Relaxed structures from a DFT study of interstitial H near the interface of pseudomorphic Ge on Si(001)

They can include metastable forms and reference structures, such as a clean host or a free molecule. Learned potentials proposed many of the starting structures, and made any amorphous part.

A periodic cell (Ge120HSi120, charge -1), relaxed in r2SCAN:
241
Lattice="12.174 0 0 0 12.174 0 0 0 33.8162" pbc="T T T"
Ge 7.911 0.608 0.717
Ge 11.563 1.826 0.717
Ge 3.042 3.043 0.718
Ge 6.694 4.26 0.717
Ge 10.346 5.478 0.717
Ge 1.824 6.696 0.717
Ge 5.476 7.913 0.717
Ge 9.129 9.13 0.717
Ge 0.607 10.348 0.717
Ge 4.259 11.565 0.716
Ge 12.172 -0.001 2.18
Ge 3.65 1.216 2.18
Ge 7.302 2.434 2.181
Ge 10.954 3.652 2.18
Ge 2.432 4.869 2.181
Ge 6.084 6.086 2.18
Ge 9.736 7.304 2.18
Ge 1.215 8.521 2.18
Ge 4.867 9.739 2.18
Ge 8.519 10.956 2.18
Ge 1.824 0.608 3.637
Ge 5.475 1.825 3.638
Ge 9.127 3.043 3.637
Ge 0.605 4.261 3.638
Ge 4.257 5.478 3.637
Ge 7.909 6.695 3.637
Ge 11.562 7.912 3.637
Ge 3.04 9.13 3.637
Ge 6.693 10.348 3.636
Ge 10.345 11.564 3.637
Ge 6.083 -0.001 5.097
Ge 9.736 1.216 5.097
Ge 1.214 2.434 5.096
Ge 4.865 3.652 5.097
Ge 8.518 4.869 5.097
Ge 12.17 6.087 5.098
Ge 3.648 7.304 5.098
Ge 7.301 8.521 5.096
Ge 10.953 9.738 5.097
Ge 2.431 10.955 5.098
Ge 7.909 0.608 6.555
Ge 11.562 1.824 6.555
Ge 3.039 3.043 6.556
Ge 6.691 4.261 6.555
Ge 10.343 5.478 6.556
Ge 1.822 6.695 6.556
Ge 5.474 7.914 6.555
Ge 9.126 9.128 6.555
Ge 0.604 10.346 6.556
Ge 4.257 11.564 6.556
Ge 3.646 1.216 8.014
Ge 7.299 2.434 8.014
Ge 10.954 3.65 8.013
Ge 2.43 4.87 8.016
Ge 6.084 6.088 8.014
Ge 9.735 7.304 8.017
Ge 1.213 8.521 8.018
Ge 4.864 9.738 8.018
Ge 8.516 10.954 8.014
Ge 12.168 12.171 8.016
Ge 1.821 0.605 9.474
Ge 5.471 1.825 9.472
Ge 9.127 3.041 9.47
Ge 0.603 4.26 9.474
Ge 4.258 5.482 9.472
Ge 7.908 6.695 9.476
Ge 11.56 7.912 9.477
Ge 3.038 9.13 9.477
Ge 6.691 10.347 9.475
Ge 10.341 11.56 9.473
Ge 9.728 1.213 10.929
Ge 1.21 2.432 10.931
Ge 4.867 3.655 10.928
Ge 8.523 4.867 10.931
Ge 12.17 6.086 10.937
Ge 3.647 7.304 10.938
Ge 7.298 8.521 10.938
Ge 10.95 9.737 10.938
Ge 2.428 10.955 10.938
Ge 6.076 12.173 10.933
Ge 7.901 0.608 12.39
Ge 11.554 1.82 12.384
Ge 3.04 3.047 12.382
Ge 6.698 4.256 12.386
Ge 10.342 5.48 12.396
Ge 1.82 6.695 12.396
Ge 5.473 7.913 12.398
Ge 9.124 9.128 12.398
Ge 0.601 10.347 12.397
Ge 4.255 11.562 12.398
Ge 3.648 1.227 13.842
Ge 10.95 3.645 13.845
Ge 2.435 4.865 13.85
Ge 6.091 6.078 13.843
Ge 12.168 0.004 13.851
Ge 7.298 2.433 13.855
Ge 9.738 7.305 13.862
Ge 1.215 8.522 13.856
Ge 4.853 9.733 13.863
Ge 8.504 10.957 13.851
Ge 1.83 0.611 15.296
Ge 5.472 1.819 15.312
Ge 9.125 3.046 15.311
Ge 0.6 4.255 15.298
Ge 4.267 5.477 15.296
Ge 7.905 6.697 15.312
Ge 11.564 7.917 15.32
Ge 3.03 9.125 15.328
Ge 6.685 10.34 15.318
Ge 10.333 11.569 15.298
Ge 9.733 1.219 16.773
Ge 1.214 2.433 16.766
Ge 4.863 3.65 16.768
Ge 8.513 4.871 16.777
Ge 12.154 6.066 16.767
Ge 3.641 7.28 16.774
Ge 7.289 8.513 16.789
Ge 10.925 9.75 16.77
Ge 2.414 10.967 16.773
Ge 6.073 12.167 16.782
Si 7.908 0.604 18.177
Si 11.558 1.843 18.175
Si 3.043 3.028 18.176
Si 6.686 4.257 18.177
Si 10.331 5.494 18.184
Si 1.819 6.625 18.152
Si 5.456 7.902 18.184
Si 9.12 9.123 18.186
Si 0.562 10.402 18.152
Si 4.245 11.549 18.184
H 2.785 9.043 18.401
Si 1.485 8.612 19.339
Si 12.154 0.022 19.536
Si 3.655 1.207 19.53
Si 7.301 2.433 19.531
Si 10.952 3.666 19.529
Si 2.427 4.84 19.536
Si 6.091 6.086 19.535
Si 4.851 9.727 19.542
Si 8.528 10.958 19.537
Si 9.777 7.325 19.556
Si 11.688 7.955 20.803
Si 1.825 0.604 20.892
Si 5.477 1.824 20.895
Si 9.129 3.044 20.892
Si 0.601 4.264 20.904
Si 4.255 5.481 20.891
Si 7.929 6.702 20.883
Si 6.697 10.346 20.881
Si 10.349 11.562 20.903
Si 3.078 9.142 20.969
Si 8.526 4.876 22.25
Si 12.168 6.124 22.221
Si 7.313 8.524 22.248
Si 10.974 9.709 22.221
Si 9.736 1.216 22.255
Si 1.213 2.432 22.253
Si 4.869 3.655 22.251
Si 3.658 7.295 22.284
Si 2.433 10.967 22.284
Si 6.091 12.169 22.25
Si 7.911 0.61 23.614
Si 11.563 1.824 23.615
Si 3.042 3.045 23.611
Si 6.699 4.263 23.61
Si 10.363 5.484 23.598
Si 1.815 6.688 23.612
Si 5.494 7.908 23.618
Si 9.147 9.134 23.598
Si 0.594 10.348 23.613
Si 4.266 11.577 23.622
Si 3.657 1.226 24.979
Si 7.305 2.437 24.973
Si 10.956 3.658 24.967
Si 2.43 4.869 24.973
Si 6.097 6.085 24.979
Si 9.744 7.306 24.963
Si 1.217 8.522 24.968
Si 4.873 9.739 24.97
Si 8.524 10.952 24.967
Si 12.167 12.172 24.976
Si 1.825 0.609 26.33
Si 5.481 1.834 26.338
Si 9.133 3.046 26.331
Si 0.607 4.258 26.334
Si 4.261 5.479 26.329
Si 7.924 6.695 26.333
Si 11.566 7.912 26.329
Si 3.044 9.13 26.328
Si 6.698 10.349 26.33
Si 10.343 11.566 26.335
Si 6.087 0.001 27.692
Si 9.736 1.218 27.693
Si 1.216 2.433 27.694
Si 4.87 3.658 27.696
Si 8.527 4.87 27.695
Si 0 6.087 27.692
Si 3.653 7.305 27.69
Si 7.307 8.522 27.69
Si 10.956 9.738 27.691
Si 2.435 10.956 27.69
Si 5.479 7.913 29.05
Si 7.911 0.609 29.054
Si 11.563 1.824 29.053
Si 3.043 3.044 29.052
Si 6.698 4.264 29.054
Si 10.351 5.478 29.055
Si 1.827 6.696 29.051
Si 9.131 9.13 29.053
Si 0.608 10.347 29.05
Si 4.26 11.566 29.051
Si 3.651 1.217 30.413
Si 7.303 2.436 30.413
Si 10.957 3.651 30.414
Si 2.434 4.87 30.413
Si 6.087 6.089 30.414
Si 9.739 7.304 30.414
Si 1.217 8.521 30.412
Si 4.869 9.739 30.411
Si 8.521 10.956 30.413
Si 12.173 12.172 30.413
Si 1.825 0.608 31.773
Si 5.477 1.827 31.774
Si 9.129 3.043 31.774
Si 0.608 4.261 31.775
Si 4.26 5.479 31.774
Si 7.913 6.697 31.775
Si 11.565 7.913 31.774
Si 3.043 9.13 31.773
Si 6.694 10.348 31.774
Si 10.347 11.565 31.775
Si 6.085 0 33.129
Si 9.738 1.217 33.13
Si 1.216 2.434 33.13
Si 4.868 3.652 33.13
Si 8.52 4.869 33.13
Si 12.172 6.087 33.13
Si 3.651 7.304 33.129
Si 7.303 8.522 33.13
Si 10.955 9.739 33.13
Si 2.433 10.956 33.129

A periodic cell (Ge120HSi120, charge -1), relaxed in r2SCAN:
241
Lattice="12.174 0 0 0 12.174 0 0 0 33.8162" pbc="T T T"
Ge 7.912 0.609 0.716
Ge 11.565 1.827 0.717
Ge 3.042 3.044 0.717
Ge 6.695 4.261 0.717
Ge 10.347 5.479 0.716
Ge 1.825 6.696 0.716
Ge 5.477 7.914 0.716
Ge 9.129 9.131 0.717
Ge 0.608 10.348 0.717
Ge 4.26 11.566 0.716
Ge 0 0.001 2.18
Ge 3.652 1.218 2.18
Ge 7.304 2.435 2.18
Ge 10.956 3.653 2.18
Ge 2.434 4.871 2.18
Ge 6.086 6.088 2.18
Ge 9.738 7.305 2.18
Ge 1.217 8.522 2.18
Ge 4.869 9.74 2.18
Ge 8.522 10.958 2.18
Ge 1.827 0.609 3.637
Ge 5.479 1.827 3.637
Ge 9.13 3.044 3.637
Ge 0.609 4.262 3.637
Ge 4.26 5.479 3.637
Ge 7.913 6.697 3.637
Ge 11.565 7.913 3.636
Ge 3.043 9.131 3.637
Ge 6.696 10.349 3.636
Ge 10.348 11.566 3.636
Ge 6.088 0.001 5.097
Ge 9.74 1.218 5.096
Ge 1.219 2.436 5.097
Ge 4.87 3.654 5.096
Ge 8.522 4.871 5.096
Ge 0.001 6.088 5.097
Ge 3.653 7.306 5.097
Ge 7.305 8.523 5.096
Ge 10.957 9.74 5.095
Ge 2.436 10.957 5.097
Ge 7.914 0.609 6.555
Ge 11.567 1.827 6.554
Ge 3.045 3.044 6.555
Ge 6.695 4.264 6.554
Ge 10.349 5.48 6.555
Ge 1.827 6.697 6.555
Ge 5.479 7.915 6.556
Ge 9.132 9.133 6.554
Ge 0.609 10.347 6.554
Ge 4.262 11.566 6.556
Ge 0 -0.001 8.013
Ge 3.654 1.218 8.016
Ge 7.304 2.437 8.012
Ge 10.959 3.654 8.014
Ge 2.438 4.871 8.014
Ge 6.089 6.09 8.015
Ge 9.742 7.307 8.014
Ge 1.219 8.523 8.017
Ge 4.871 9.74 8.017
Ge 8.523 10.958 8.017
Ge 1.826 0.605 9.472
Ge 5.481 1.827 9.474
Ge 9.131 3.046 9.469
Ge 0.612 4.262 9.471
Ge 4.263 5.482 9.473
Ge 7.917 6.701 9.473
Ge 11.566 7.915 9.475
Ge 3.045 9.131 9.477
Ge 6.697 10.349 9.476
Ge 10.35 11.566 9.475
Ge 6.088 0.002 10.936
Ge 9.735 1.22 10.93
Ge 1.216 2.432 10.928
Ge 4.873 3.656 10.931
Ge 8.53 4.874 10.929
Ge 0.008 6.089 10.932
Ge 3.655 7.306 10.938
Ge 7.308 8.524 10.937
Ge 10.96 9.741 10.937
Ge 2.437 10.958 10.937
Ge 7.915 0.607 12.395
Ge 11.56 1.832 12.385
Ge 3.044 3.04 12.381
Ge 6.704 4.267 12.384
Ge 10.357 5.479 12.39
Ge 1.828 6.7 12.397
Ge 5.482 7.915 12.396
Ge 9.134 9.134 12.397
Ge 0.611 10.348 12.397
Ge 4.263 11.567 12.396
Ge 12.167 0.009 13.843
Ge 3.649 1.222 13.849
Ge 7.308 2.443 13.844
Ge 2.436 4.861 13.841
Ge 10.96 3.655 13.855
Ge 6.09 6.083 13.85
Ge 9.754 7.305 13.85
Ge 1.231 8.528 13.863
Ge 4.869 9.739 13.856
Ge 8.52 10.956 13.862
Ge 1.817 0.61 15.295
Ge 5.483 1.833 15.298
Ge 9.132 3.041 15.31
Ge 0.612 4.269 15.311
Ge 4.254 5.476 15.295
Ge 7.925 6.692 15.298
Ge 11.572 7.922 15.318
Ge 3.054 9.136 15.328
Ge 6.694 10.345 15.32
Ge 10.353 11.565 15.312
Ge 6.104 0.022 16.767
Ge 9.745 1.216 16.777
Ge 1.221 2.438 16.767
Ge 4.87 3.655 16.765
Ge 8.525 4.869 16.773
Ge 0.011 6.094 16.782
Ge 3.67 7.294 16.772
Ge 7.333 8.511 16.769
Ge 10.969 9.749 16.788
Ge 2.443 10.981 16.773
Si 7.927 0.594 18.183
Si 11.572 1.83 18.176
Si 3.042 3.059 18.175
Si 6.7 4.245 18.175
Si 10.35 5.484 18.177
Si 1.839 6.713 18.183
Si 5.521 7.859 18.151
Si 9.138 9.138 18.185
Si 0.628 10.359 18.184
Si 4.265 11.636 18.151
H 3.298 9.217 18.402
Si 4.598 9.65 19.338
Si 12.167 0.002 19.534
Si 3.657 1.247 19.535
Si 7.306 2.421 19.529
Si 10.956 3.655 19.531
Si 2.428 4.88 19.53
Si 6.104 6.066 19.535
Si 9.729 7.303 19.537
Si 1.232 8.534 19.542
Si 8.481 10.937 19.556
Si 6.57 10.306 20.802
Si 1.829 0.606 20.89
Si 5.483 1.824 20.903
Si 9.129 3.043 20.891
Si 0.607 4.263 20.895
Si 4.259 5.483 20.892
Si 7.908 6.699 20.902
Si 11.561 7.915 20.881
Si 10.329 11.559 20.883
Si 3.006 9.119 20.968
Si 9.732 1.212 22.249
Si 12.167 6.092 22.25
Si 7.283 8.553 22.221
Si 10.944 9.737 22.248
Si 6.089 12.138 22.221
Si 1.215 2.432 22.251
Si 4.871 3.656 22.252
Si 8.521 4.871 22.254
Si 3.651 7.294 22.284
Si 2.426 10.966 22.283
Si 7.895 0.603 23.597
Si 11.559 1.824 23.609
Si 3.042 3.043 23.611
Si 6.695 4.263 23.615
Si 10.347 5.478 23.614
Si 1.818 6.684 23.621
Si 5.49 7.913 23.612
Si 9.111 9.128 23.597
Si 0.59 10.354 23.618
Si 4.269 11.573 23.611
Si 12.16 0.002 24.979
Si 3.654 1.219 24.973
Si 7.301 2.43 24.967
Si 10.953 3.65 24.972
Si 2.427 4.862 24.979
Si 6.09 6.09 24.975
Si 9.733 7.31 24.966
Si 1.211 8.522 24.969
Si 4.867 9.739 24.967
Si 8.514 10.956 24.963
Si 1.823 0.608 26.329
Si 5.477 1.83 26.334
Si 9.125 3.042 26.331
Si 0.603 4.254 26.338
Si 4.259 5.479 26.33
Si 7.915 6.696 26.335
Si 11.56 7.912 26.329
Si 3.04 9.131 26.327
Si 6.691 10.349 26.329
Si 10.334 11.566 26.332
Si 6.084 0 27.691
Si 9.731 1.217 27.694
Si 1.213 2.429 27.696
Si 4.868 3.655 27.693
Si 8.522 4.869 27.693
Si 12.171 6.087 27.691
Si 3.649 7.305 27.689
Si 7.302 8.524 27.691
Si 10.951 9.739 27.69
Si 2.431 10.956 27.69
Si 5.475 7.914 29.05
Si 0.605 10.348 29.049
Si 7.907 0.609 29.054
Si 11.56 1.823 29.053
Si 3.041 3.043 29.052
Si 6.695 4.263 29.053
Si 10.347 5.478 29.053
Si 1.824 6.695 29.05
Si 9.127 9.131 29.052
Si 4.257 11.565 29.05
Si 3.65 1.217 30.412
Si 7.301 2.436 30.414
Si 10.955 3.651 30.413
Si 2.433 4.87 30.412
Si 6.085 6.089 30.412
Si 9.737 7.305 30.413
Si 1.215 8.522 30.41
Si 4.867 9.74 30.411
Si 8.519 10.957 30.413
Si 12.171 12.172 30.413
Si 1.824 0.609 31.773
Si 5.476 1.827 31.774
Si 9.129 3.044 31.774
Si 0.607 4.261 31.774
Si 4.259 5.479 31.773
Si 7.911 6.697 31.774
Si 11.563 7.913 31.773
Si 3.041 9.131 31.772
Si 6.693 10.348 31.773
Si 10.345 11.565 31.775
Si 6.086 0 33.129
Si 9.738 1.218 33.13
Si 1.217 2.435 33.129
Si 4.868 3.653 33.13
Si 8.52 4.87 33.129
Si 12.173 6.087 33.129
Si 3.651 7.305 33.128
Si 7.303 8.523 33.13
Si 10.955 9.739 33.13
Si 2.434 10.957 33.129

A periodic cell (Ge120HSi120, charge -1), relaxed in r2SCAN:
241
Lattice="12.174 0 0 0 12.174 0 0 0 33.8162" pbc="T T T"
Ge 7.913 0.612 0.715
Ge 11.565 1.83 0.716
Ge 3.044 3.047 0.715
Ge 6.695 4.264 0.715
Ge 10.348 5.482 0.715
Ge 1.825 6.7 0.716
Ge 5.478 7.917 0.715
Ge 9.13 9.134 0.715
Ge 0.609 10.351 0.716
Ge 4.26 11.569 0.716
Ge -0.001 0.003 2.179
Ge 3.651 1.22 2.179
Ge 7.303 2.438 2.179
Ge 10.956 3.656 2.179
Ge 2.434 4.873 2.178
Ge 6.086 6.09 2.179
Ge 9.738 7.308 2.179
Ge 1.216 8.525 2.18
Ge 4.868 9.742 2.179
Ge 8.521 10.96 2.179
Ge 1.825 0.612 3.636
Ge 5.477 1.829 3.636
Ge 9.129 3.047 3.635
Ge 0.608 4.263 3.636
Ge 4.259 5.482 3.635
Ge 7.912 6.699 3.636
Ge 11.564 7.916 3.636
Ge 3.042 9.134 3.637
Ge 6.694 10.351 3.635
Ge 10.347 11.567 3.635
Ge 6.084 0.002 5.096
Ge 9.736 1.219 5.094
Ge 1.215 2.437 5.096
Ge 4.866 3.655 5.094
Ge 8.52 4.872 5.095
Ge -0.001 6.089 5.095
Ge 3.651 7.307 5.097
Ge 7.302 8.525 5.095
Ge 10.955 9.742 5.096
Ge 2.432 10.959 5.097
Ge 7.911 0.611 6.553
Ge 11.562 1.826 6.553
Ge 3.042 3.046 6.554
Ge 6.692 4.265 6.552
Ge 10.347 5.48 6.553
Ge 1.824 6.698 6.555
Ge 5.477 7.918 6.554
Ge 9.128 9.133 6.554
Ge 0.606 10.35 6.556
Ge 4.258 11.568 6.556
Ge 12.17 0.002 8.016
Ge 3.649 1.22 8.016
Ge 7.298 2.438 8.011
Ge 10.951 3.651 8.012
Ge 2.433 4.872 8.014
Ge 6.086 6.092 8.013
Ge 9.738 7.306 8.012
Ge 1.215 8.524 8.016
Ge 4.867 9.742 8.016
Ge 8.518 10.959 8.013
Ge 1.823 0.61 9.475
Ge 5.475 1.828 9.474
Ge 9.122 3.046 9.47
Ge 0.605 4.256 9.468
Ge 4.26 5.485 9.471
Ge 7.914 6.696 9.472
Ge 11.561 7.916 9.474
Ge 3.04 9.133 9.476
Ge 6.693 10.352 9.473
Ge 10.342 11.567 9.474
Ge 6.083 0.003 10.936
Ge 9.724 1.22 10.929
Ge 1.215 2.436 10.936
Ge 4.869 3.659 10.929
Ge 8.515 4.869 10.936
Ge 12.166 6.081 10.925
Ge 3.649 7.307 10.935
Ge 7.307 8.523 10.928
Ge 10.949 9.741 10.936
Ge 2.431 10.959 10.936
Ge 7.907 0.61 12.399
Ge 11.55 1.831 12.382
Ge 3.047 3.049 12.388
Ge 6.691 4.255 12.398
Ge 10.345 5.478 12.391
Ge 1.816 6.688 12.383
Ge 5.483 7.918 12.386
Ge 9.122 9.139 12.398
Ge 0.602 10.351 12.393
Ge 4.257 11.567 12.395
Ge 12.15 0.008 13.841
Ge 3.669 1.233 13.849
Ge 6.085 6.091 13.847
Ge 9.738 7.306 13.848
Ge 1.206 8.51 13.838
Ge 4.891 9.743 13.848
Ge 7.285 2.428 13.866
Ge 10.951 3.652 13.854
Ge 2.434 4.871 13.852
Ge 8.5 10.957 13.866
Ge 1.817 0.624 15.265
Ge 5.488 1.774 15.347
Ge 9.123 3.038 15.308
Ge 0.608 4.257 15.31
Ge 4.261 5.486 15.307
Ge 7.912 6.699 15.304
Ge 11.556 7.924 15.31
Ge 3.046 9.12 15.265
Ge 6.67 10.4 15.347
Ge 10.336 11.562 15.312
Ge 2.396 10.947 16.68
Ge 9.713 1.21 16.778
Ge 1.219 2.427 16.771
Ge 4.876 3.649 16.753
Ge 8.519 4.87 16.769
Ge 12.172 6.091 16.765
Ge 3.648 7.316 16.769
Ge 7.299 8.531 16.753
Ge 10.956 9.745 16.787
Ge 5.911 12.118 16.896
Si 7.861 0.588 18.148
Si 11.554 1.826 18.169
Si 3.05 3.07 18.165
Si 6.695 4.25 18.173
Si 10.347 5.483 18.171
Si 1.819 6.709 18.173
Si 5.494 7.898 18.166
Si 9.118 9.132 18.166
Si 0.628 10.364 18.166
Si 3.943 11.462 18.403
H 2.65 11.033 19.318
Si 0.013 0.013 19.524
Si 7.318 2.423 19.52
Si 10.962 3.658 19.525
Si 2.433 4.885 19.525
Si 6.091 6.076 19.526
Si 9.739 7.312 19.525
Si 1.226 8.537 19.524
Si 8.528 10.967 19.518
Si 3.655 1.295 19.565
Si 4.915 9.682 19.565
Si 1.831 0.631 20.891
Si 5.498 1.85 20.897
Si 9.135 3.046 20.884
Si 0.611 4.267 20.891
Si 4.262 5.482 20.893
Si 7.915 6.698 20.888
Si 11.572 7.92 20.881
Si 3.056 9.124 20.892
Si 6.725 10.342 20.896
Si 10.356 11.576 20.877
Si 6.088 0.002 22.243
Si 9.743 1.221 22.247
Si 8.524 4.871 22.248
Si 0.002 6.095 22.247
Si 10.963 9.748 22.242
Si 2.444 10.965 22.235
Si 1.208 2.442 22.26
Si 4.875 3.663 22.259
Si 3.646 7.302 22.26
Si 7.316 8.521 22.259
Si 7.913 0.613 23.604
Si 11.559 1.837 23.617
Si 3.041 3.05 23.611
Si 6.699 4.272 23.616
Si 10.35 5.483 23.608
Si 1.826 6.69 23.617
Si 5.48 7.914 23.61
Si 9.143 9.133 23.612
Si 0.62 10.355 23.601
Si 4.261 11.569 23.606
Si 0.002 0.004 24.965
Si 3.654 1.222 24.967
Si 7.306 2.439 24.969
Si 10.952 3.659 24.976
Si 2.434 4.869 24.979
Si 6.093 6.097 24.977
Si 9.747 7.308 24.973
Si 1.22 8.527 24.966
Si 4.873 9.744 24.966
Si 8.525 10.962 24.967
Si 1.827 0.613 26.327
Si 5.479 1.832 26.328
Si 9.127 3.05 26.334
Si 0.608 4.262 26.335
Si 4.263 5.484 26.332
Si 7.919 6.703 26.334
Si 11.572 7.917 26.331
Si 3.046 9.135 26.326
Si 6.698 10.353 26.327
Si 10.351 11.57 26.328
Si 6.088 0.005 27.688
Si 9.74 1.221 27.69
Si 1.217 2.436 27.692
Si 4.871 3.657 27.691
Si 8.522 4.876 27.695
Si 0.003 6.091 27.693
Si 3.654 7.311 27.691
Si 7.307 8.529 27.692
Si 10.958 9.744 27.69
Si 2.436 10.961 27.688
Si 7.914 0.613 29.05
Si 0.61 10.352 29.049
Si 4.262 11.57 29.048
Si 11.565 1.829 29.052
Si 3.044 3.047 29.05
Si 6.695 4.266 29.053
Si 10.35 5.483 29.052
Si 1.829 6.7 29.052
Si 5.48 7.919 29.051
Si 9.133 9.136 29.052
Si 0 0.003 30.412
Si 3.653 1.221 30.41
Si 7.305 2.439 30.411
Si 10.958 3.656 30.412
Si 2.436 4.873 30.412
Si 6.087 6.093 30.412
Si 9.74 7.309 30.412
Si 1.218 8.527 30.411
Si 4.87 9.745 30.411
Si 8.523 10.962 30.412
Si 1.827 0.613 31.772
Si 5.479 1.83 31.772
Si 9.131 3.048 31.773
Si 0.61 4.265 31.773
Si 4.261 5.482 31.773
Si 7.913 6.7 31.773
Si 11.566 7.918 31.773
Si 3.044 9.135 31.772
Si 6.696 10.352 31.772
Si 10.348 11.569 31.773
Si 6.087 0.004 33.128
Si 9.739 1.222 33.128
Si 1.218 2.438 33.128
Si 4.87 3.656 33.128
Si 8.521 4.873 33.128
Si 0 6.091 33.128
Si 3.651 7.309 33.128
Si 7.304 8.526 33.128
Si 10.956 9.743 33.129
Si 2.435 10.96 33.128
